Relaxed surfaces of PdHf7O16 (Cc)

Miller indices refer to the conventional cell with roughly a = 10.1 Å, b = 10.5 Å, c = 11.3 Å, beta = 116.7°. A slab's termination, or an adsorbate's site, needn't be the most stable one. Unless it was free, the lattice is the bulk crystal's, which may come from another functional.

A (021) slab (42 Hf, 96 O and 6 Pd atoms), relaxed in r2SCAN with the first 58 atoms held:
144
Lattice="10.1462 0 0 -0.2874 11.3207 0 0 0 29.4549" pbc="T T F"
O 5.953 4.858 12.175
O 0.929 4.98 12.186
Pd 2.34 9.294 12.342
O 0.839 10.799 12.362
O 5.921 10.881 12.366
O 6.561 7.31 12.604
O 1.457 7.463 12.572
Hf 7.204 9.235 12.592
O 1.514 2.241 12.902
O 6.752 2.294 12.865
Hf 9.884 3.417 12.89
Pd 5.02 3.243 13.08
Hf 7.294 5.608 13.633
O 9.063 6.803 13.646
Hf 2.277 5.684 13.657
O 4.06 6.779 13.685
O 4.174 1.698 14.009
O 9.176 1.707 13.999
Hf 4.614 11.083 13.983
Hf 9.743 11.146 14.032
O 3.273 9.457 14.185
O 3.519 4.109 14.312
O 8.395 9.534 14.28
O 8.602 4.158 14.377
O 5.865 9.353 14.517
O 6.052 3.99 14.64
O 0.998 3.998 14.666
O 0.695 9.433 14.683
O 1.667 0.466 14.921
Hf 7.392 2.316 14.938
Hf 2.289 2.364 14.887
O 6.67 0.447 14.963
O 1.423 6.717 15.229
O 6.567 6.721 15.216
Hf 9.785 7.836 15.204
Hf 4.682 7.821 15.271
Hf 2.09 10.038 15.984
Hf 7.162 10.111 16.049
O 3.881 11.193 15.968
O 8.923 11.253 16.113
Hf 9.843 4.202 16.316
Hf 4.769 4.297 16.34
O 3.907 6.112 16.289
O 9.145 6.112 16.354
O 3.472 2.605 16.578
O 8.448 2.787 16.551
O 3.391 8.56 16.746
O 8.445 8.533 16.754
O 0.88 2.388 16.851
O 6.002 2.51 16.861
Pd 7.413 6.824 17.017
O 5.912 8.33 17.037
O 0.848 8.411 17.041
O 6.531 4.994 17.247
O 1.488 4.84 17.28
Hf 2.131 6.765 17.267
O 1.392 11.145 17.54
O 6.3 11.092 17.577
O 6.44 7.551 7.788
O 1.228 7.487 7.881
O 1.943 4.889 8.029
O 6.891 4.667 8.109
Hf 5.472 5.938 8.299
Pd 0.358 5.838 8.476
O 3.83 9.4 8.828
O 4.319 3.994 8.927
O 8.998 9.376 8.898
O 9.517 4.037 8.974
Hf 2.504 8.048 9.28
Hf 7.603 8.105 9.304
Hf 10.073 2.138 9.524
O 3.87 6.538 9.52
O 8.783 0.626 9.643
O 8.891 6.53 9.646
O 3.701 0.718 9.732
Hf 4.982 2.239 9.681
O 6.167 0.517 9.885
Hf 2.661 4.629 9.944
Hf 7.757 4.636 9.924
O 1.106 0.511 9.951
O 6.345 6.249 10.085
O 1.267 6.306 10.1
O 1.723 2.879 10.217
O 6.839 2.872 10.233
Hf 4.619 10.326 10.375
O 1.404 9.169 10.548
O 6.382 9.15 10.517
Hf 9.702 10.311 10.488
Hf 7.496 1.096 11.289
O 9.236 2.442 11.273
Hf 2.383 1.155 11.382
O 4.13 2.532 11.448
O 3.893 8.464 11.416
O 8.839 8.503 11.444
Hf 4.843 6.605 11.632
O 3.355 5.296 11.746
Hf 9.883 6.694 11.68
O 8.558 5.046 11.858
O 3.403 10.964 12.077
O 8.477 10.982 12.092
Hf 4.87 0.92 17.53
Pd -0.009 0.755 17.749
Hf 2.26 3.109 18.306
Hf 7.37 3.253 18.32
O 3.892 4.388 18.305
O 9.047 4.395 18.312
O 3.843 10.555 18.507
O 8.927 10.567 18.607
Hf 9.601 8.659 18.727
O 8.607 1.664 18.814
Hf 4.611 8.691 18.75
O 8.221 6.967 18.87
O 3.57 1.647 18.971
O 3.215 7.02 18.987
O 0.692 6.892 19.081
O 5.647 6.966 19.295
O 1.04 1.335 19.415
O 6.094 1.353 19.537
Hf 7.266 11.208 19.645
Hf 2.342 10.974 19.728
O 1.003 4.078 19.829
O 6.076 4.056 19.854
O 0.999 9.406 19.891
O 6.173 9.449 19.926
Hf 4.461 5.456 19.989
Hf 9.516 5.5 19.969
Hf 1.96 7.628 20.545
O 8.659 8.723 20.524
O 3.392 9.036 20.472
Hf 7.064 7.556 20.579
Hf 9.779 2.067 20.743
O 8.536 3.638 20.719
O 3.525 3.618 20.845
Hf 4.658 1.986 20.893
O 8.588 0.587 21.211
O 3.478 0.488 21.313
O 8.166 6.041 21.361
O 3.092 6.124 21.402
Pd 1.869 4.564 21.495
O 5.702 5.955 21.64
O 0.613 6.106 21.573
Hf 6.858 4.339 21.664
O 0.876 2.928 22.048
O 5.895 2.743 22.282

A (111) slab (42 Hf, 96 O and 6 Pd atoms), relaxed in r2SCAN with the first 70 atoms held:
144
Lattice="7.3276 0 0 3.0103 14.7069 0 0 0 31.3999" pbc="T T F"
Hf 6.123 0.226 11.913
Hf 7.68 11.892 12.243
O 6.964 2.144 12.311
O 2.371 3.128 12.322
Hf 3.756 12.042 12.36
O 6.033 6.766 12.483
O 7.542 13.858 12.474
O 3.691 14.281 12.606
O 1.989 6.775 12.725
O 3.968 10.086 12.858
O 5.103 3.933 13.019
Hf 2.328 8.73 12.982
Hf 5.705 8.912 13.166
Pd 4.575 5.799 13.479
O 6.535 10.848 13.513
Hf 7.714 6.032 13.631
O 9.309 11.894 13.579
O 2.69 0.676 13.723
O 4.099 7.764 13.934
O 7.573 8.29 13.863
O 5.99 0.599 14.108
O 7.861 4.08 14.057
Hf 6.242 2.698 14.225
Hf 2.324 2.96 14.324
O 4.582 12.561 14.254
O 3.2 4.841 14.652
Hf 3.893 14.536 14.675
O 5.957 5.946 14.899
O 2.244 9.462 14.961
Pd 4.223 0.21 15.119
O 4.194 2.223 15.094
O 0.704 1.839 15.173
O 5.647 9.351 15.321
O 7.386 12.885 15.293
Hf 5.823 11.487 15.415
O 8.556 6.587 15.48
Hf 9.246 11.683 15.633
Hf 7.763 8.541 15.938
O 2.801 13.541 16.019
Hf 3.83 8.745 16.126
O 5.533 14.617 16.114
O 6.184 3.431 16.18
O 7.611 10.573 16.389
O 3.727 10.934 16.42
O 2.243 3.359 16.519
O 4.06 6.82 16.607
Hf 2.475 5.456 16.68
O 5.24 0.614 16.777
Hf 5.821 5.59 16.896
Hf 4.367 2.549 17.226
Hf 7.77 2.699 17.343
O 6.661 7.507 17.294
O 2.068 8.491 17.305
O 4.228 4.515 17.457
O 5.73 12.13 17.466
O 7.705 4.938 17.589
O 9.013 12.138 17.708
O 0.654 0.742 17.841
O 4.8 9.297 18.003
Hf 9.353 14.094 17.965
Hf 5.402 14.275 18.149
O 3.222 1.505 18.496
Pd 4.272 11.162 18.463
O 5.996 2.55 18.562
Hf 7.411 11.396 18.614
O 2.387 6.04 18.706
O 7.27 13.654 18.846
O 3.796 13.128 18.917
O 7.558 9.444 19.04
O 5.687 5.962 19.092
O 6.471 0.504 7.327
O 8.134 12.565 7.959
Pd 8.114 14.431 8.384
O 5.491 10.31 8.561
O 3.806 13.127 8.748
Hf 0.582 0.701 8.751
O 7.834 2.635 8.875
O 2.138 9.85 9.05
O 4.887 7.224 9.275
Hf 9.503 11.873 9.316
Hf 5.525 12.144 9.433
O 6.422 14.026 9.431
Hf 4.278 9.102 9.684
O 6.289 0.474 9.865
O 2.524 4.276 10.05
O 7.818 7.341 10.036
Pd 7.684 9.389 10.072
O 5.828 4.164 10.216
O 7.468 11.39 10.167
O 3.942 11.129 10.425
Hf 6.017 6.148 10.496
O 1.549 1.135 10.557
Hf 0.755 3.177 10.79
Hf 2.172 6.254 10.775
O 3.057 8.168 11.041
O 5.923 9.127 11.071
Hf 4.115 3.507 11.178
O 9.452 12.772 11.162
O 4.362 1.476 11.413
O 7.838 5.192 11.456
O 4.035 5.647 11.511
O 5.567 12.703 11.506
Hf 2.799 0.113 11.732
O 8.528 9.94 11.786
O 1.327 3.259 19.169
Hf 5.922 8.053 19.196
Hf 2.069 8.272 19.339
Hf 7.952 5.193 19.6
O 2.911 10.202 19.649
O 6.264 0.169 19.866
O 5.638 11.341 19.887
O 7.731 7.232 20.108
Pd 3.952 5.502 20.189
O 3.921 7.533 20.186
Hf 2.507 2.041 20.347
O 4.089 3.524 20.3
O 5.326 14.654 20.272
O 8.275 11.956 20.421
Hf 5.968 2.266 20.76
O 6.865 4.214 20.965
Hf 7.458 13.896 21.024
Hf 3.421 14.155 21.031
O 2.226 5.107 21.082
O 5.798 8.931 21.067
O 4.248 1.237 21.201
O 0.639 1.572 21.28
O 2.021 8.732 21.494
Hf 9.527 10.801 21.556
O 3.701 12.214 21.59
Hf 5.564 11.128 21.878
O 4.697 5.761 22.055
Hf 7.354 8.346 22.181
O 9.101 13.994 22.191
O 6.26 12.913 22.257
Hf 4.159 8.032 22.42
O 7.576 10.359 22.496
O 7.752 6.381 22.601
O 5.648 2.888 22.707
O 3.96 10.045 22.676
Hf 6.401 4.631 22.831
Hf 2.082 5.481 23.05
O 5.836 7.995 23.441
O 2.939 7.105 23.695
O 8.126 4.222 23.82
